Relaxed structures: Fm-3m KI(100) on I-42d CuInSe2(110)

6 cells of KI(100) on 3 of CuInSe2(110), with [001] along [1-11]; the film is strained by +1.3% and −4.6% in the plane and +0.5% along its normal. The learned potential PET-MAD placed the film on the substrate, for up to three pairs of terminations. DFT then relaxed up to 6 Å on each side of the interface, with the rest of the substrate held and the rest of the film rigid, and the same atoms of each slab alone.

The interface (33 Cu, 36 I, 33 In, 36 K and 66 Se atoms), relaxed in r2SCAN+rVV10:
204
Lattice="7.1032 0 0 -0.067 20.0671 0 0 0 56" pbc="T T F"
Se 2.552 0.927 7.171
Se 0.162 7.616 7.171
Se 4.876 14.305 7.171
Se 4.715 4.078 7.338
Se 2.325 10.767 7.338
Se 7.038 17.456 7.338
In 5.195 6.515 8.042
In 2.805 13.204 8.042
In 0.415 19.893 8.042
Cu 2.667 3.074 8.059
Cu 0.277 9.763 8.059
Cu 4.99 16.452 8.059
Cu 3.309 0.126 9.28
Cu 0.919 6.815 9.28
Cu 5.632 13.504 9.28
Se 1.193 4.343 9.383
Se 5.906 11.032 9.383
Se 3.516 17.721 9.383
In 5.916 3.265 9.484
In 3.526 9.954 9.484
In 1.136 16.643 9.484
Se 5.732 0.689 9.615
Se 3.342 7.378 9.615
Se 0.952 14.067 9.615
Se 2.285 0.762 11.383
Se 6.998 7.451 11.383
Se 4.608 14.14 11.383
In 2.359 3.377 11.507
Cu 4.705 6.684 11.49
In -0.031 10.066 11.507
Cu 2.314 13.372 11.49
In 4.682 16.756 11.507
Cu 7.028 20.061 11.49
Se 4.801 4.273 11.641
Se 2.411 10.962 11.641
Se 0.021 17.651 11.641
Se 5.988 0.937 13.431
Se 3.598 7.626 13.431
Se 1.207 14.315 13.431
In 3.552 0 13.555
Cu 5.908 3.345 13.555
In 1.161 6.689 13.555
Cu 3.518 10.034 13.555
In 5.875 13.378 13.555
Cu 1.128 16.723 13.555
Se 1.099 4.08 13.678
Se 5.812 10.769 13.678
Se 3.422 17.458 13.678
Se 4.65 4.08 15.477
Se 2.26 10.769 15.477
Se 6.973 17.458 15.477
In 0 0 15.601
Cu 2.357 3.345 15.601
In 4.713 6.689 15.601
Cu -0.034 10.034 15.601
In 2.323 13.378 15.601
Cu 4.68 16.723 15.601
Se 2.436 0.937 15.724
Se 0.046 7.626 15.724
Se 4.759 14.315 15.724
Se 1.241 4.282 17.523
Se 5.954 10.971 17.523
Se 3.564 17.66 17.523
Cu 3.552 0 17.646
In 5.908 3.345 17.646
Cu 1.161 6.689 17.646
In 3.518 10.034 17.646
Cu 5.875 13.378 17.646
In 1.128 16.723 17.646
Se 5.845 0.735 17.77
Se 3.455 7.424 17.77
Se 1.065 14.113 17.77
Se 2.294 0.735 19.568
Se 7.007 7.424 19.568
Se 4.617 14.113 19.568
Cu 0 0 19.692
In 2.357 3.345 19.692
Cu 4.713 6.689 19.692
In -0.034 10.034 19.692
Cu 2.323 13.378 19.692
In 4.68 16.723 19.692
Se 4.793 4.282 19.816
Se 2.403 10.971 19.816
Se 0.012 17.66 19.816
Se 5.988 0.937 21.614
Se 3.598 7.626 21.614
Se 1.207 14.315 21.614
In 3.552 0 21.738
Cu 5.908 3.345 21.738
In 1.161 6.689 21.738
Cu 3.518 10.034 21.738
In 5.875 13.378 21.738
Cu 1.128 16.723 21.738
Se 1.099 4.08 21.861
Se 5.812 10.769 21.861
Se 3.422 17.458 21.861
Se 2.264 10.782 23.615
Se 6.948 17.467 23.649
Se 4.671 4.059 23.666
In 7.094 0.006 23.789
Cu 2.346 3.377 23.827
In 4.709 6.654 23.762
Cu -0.009 10.01 23.785
In 2.283 13.398 23.801
Cu 4.65 16.749 23.816
Se 2.422 0.952 23.904
Se 0.048 7.6 23.925
Se 4.718 14.334 23.886
Se 5.956 11.114 25.597
In 3.619 10.038 25.719
Se 3.493 17.684 25.708
In 6.007 3.35 25.81
Se 1.31 4.358 25.782
Cu 3.421 0.033 25.903
Se 5.768 0.754 25.916
Se 3.456 7.435 25.92
Cu 5.671 13.529 25.932
Se 0.939 14.148 25.915
In 1.059 16.758 25.856
Cu 1.052 6.825 26.012
In 0.365 9.634 27.029
Cu 2.66 13.193 27.175
Cu 5.141 6.533 27.288
Cu 0.219 19.919 27.348
In 2.569 3.134 27.736
In 4.645 16.522 27.727
Se 2.439 10.925 27.837
Se 2.391 0.619 27.954
Se 4.907 4.271 27.968
Se 4.661 13.998 28.006
Se 6.993 17.654 27.995
Se 0.038 7.395 28.096
I 3.331 17.131 30.358
I 2.106 3.774 30.678
K 2.261 7.172 30.946
K 3.18 13.679 31.044
K 2.755 0.363 31.147
K 5.766 3.66 31.149
I 6.303 0.327 31.249
K 6.813 17.038 31.211
K 6.295 10.331 31.332
I 6.772 13.705 31.372
I 5.769 6.969 31.511
I 2.761 10.394 31.534
I 2.765 0.334 34.66
K 6.317 0.334 34.73
K 2.57 3.697 34.727
I 6.13 3.656 34.71
I 2.523 7.001 34.722
I 2.943 13.758 34.711
I 6.461 17.065 34.717
K 6.088 7.025 34.844
I 6.305 10.363 34.836
K 6.489 13.691 34.771
K 2.921 17.06 34.795
K 2.756 10.37 34.86
K 2.772 0.332 38.273
I 6.324 0.332 38.273
I 2.761 3.677 38.273
K 6.312 3.677 38.273
K 2.75 7.021 38.273
I 6.301 7.021 38.273
I 2.738 10.366 38.273
K 6.29 10.366 38.273
K 2.727 13.71 38.273
I 6.279 13.71 38.273
I 2.716 17.055 38.273
K 6.268 17.055 38.273
I 2.772 0.332 41.799
K 6.324 0.332 41.799
K 2.761 3.677 41.799
I 6.312 3.677 41.799
I 2.75 7.021 41.799
K 6.301 7.021 41.799
K 2.738 10.366 41.799
I 6.29 10.366 41.799
I 2.727 13.71 41.799
K 6.279 13.71 41.799
K 2.716 17.055 41.799
I 6.268 17.055 41.799
K 2.781 0.337 45.322
I 6.329 0.34 45.294
I 2.766 3.685 45.294
K 6.322 3.682 45.322
K 2.759 7.026 45.322
I 6.307 7.029 45.294
I 2.744 10.374 45.294
K 6.3 10.371 45.322
K 2.737 13.715 45.322
I 6.284 13.718 45.294
I 2.722 17.063 45.294
K 6.277 17.06 45.322
I 2.774 0.341 48.842
K 6.327 0.338 48.779
K 2.764 3.683 48.779
I 6.314 3.685 48.842
I 2.752 7.03 48.842
K 6.305 7.027 48.779
K 2.742 10.372 48.779
I 6.292 10.374 48.842
I 2.729 13.719 48.842
K 6.282 13.716 48.779
K 2.72 17.061 48.779
I 6.27 17.064 48.842

The strained slab of Fm-3m KI(100) alone (36 I and 36 K atoms), relaxed in r2SCAN+rVV10:
72
Lattice="7.1032 0 0 -0.067 20.0671 0 0 0 30.72" pbc="T T F"
K 2.775 0.336 6.621
I 6.325 0.338 6.555
I 2.762 3.682 6.555
K 6.315 3.68 6.621
K 2.753 7.025 6.621
I 6.303 7.027 6.555
I 2.74 10.371 6.555
K 6.293 10.369 6.621
K 2.73 13.714 6.621
I 6.281 13.716 6.555
I 2.718 17.06 6.555
K 6.271 17.058 6.621
I 2.774 0.332 10.103
K 6.326 0.331 10.075
K 2.763 3.675 10.075
I 6.314 3.677 10.103
I 2.752 7.021 10.103
K 6.304 7.02 10.075
K 2.741 10.364 10.075
I 6.292 10.366 10.103
I 2.729 13.71 10.103
K 6.281 13.709 10.075
K 2.719 17.053 10.075
I 6.27 17.055 10.103
K 2.771 0.329 13.596
I 6.323 0.329 13.596
I 2.76 3.673 13.596
K 6.312 3.673 13.596
K 2.749 7.018 13.596
I 6.301 7.018 13.596
I 2.738 10.362 13.596
K 6.289 10.362 13.596
K 2.727 13.707 13.596
I 6.278 13.707 13.596
I 2.715 17.051 13.596
K 6.267 17.051 13.596
I 2.771 0.329 17.122
K 6.323 0.329 17.122
K 2.76 3.673 17.122
I 6.312 3.673 17.122
I 2.749 7.018 17.122
K 6.301 7.018 17.122
K 2.738 10.362 17.122
I 6.289 10.362 17.122
I 2.727 13.707 17.122
K 6.278 13.707 17.122
K 2.715 17.051 17.122
I 6.267 17.051 17.122
K 2.781 0.333 20.644
I 6.328 0.337 20.617
I 2.766 3.681 20.617
K 6.321 3.678 20.644
K 2.759 7.022 20.644
I 6.306 7.026 20.617
I 2.743 10.37 20.617
K 6.299 10.367 20.644
K 2.736 13.711 20.644
I 6.284 13.715 20.617
I 2.721 17.059 20.617
K 6.277 17.056 20.644
K 6.326 0.335 24.102
K 2.764 3.679 24.102
K 6.304 7.023 24.102
K 2.741 10.368 24.102
K 6.282 13.713 24.102
K 2.719 17.057 24.102
I 2.773 0.337 24.165
I 6.314 3.682 24.165
I 2.751 7.026 24.165
I 6.291 10.371 24.165
I 2.728 13.715 24.165
I 6.269 17.06 24.165
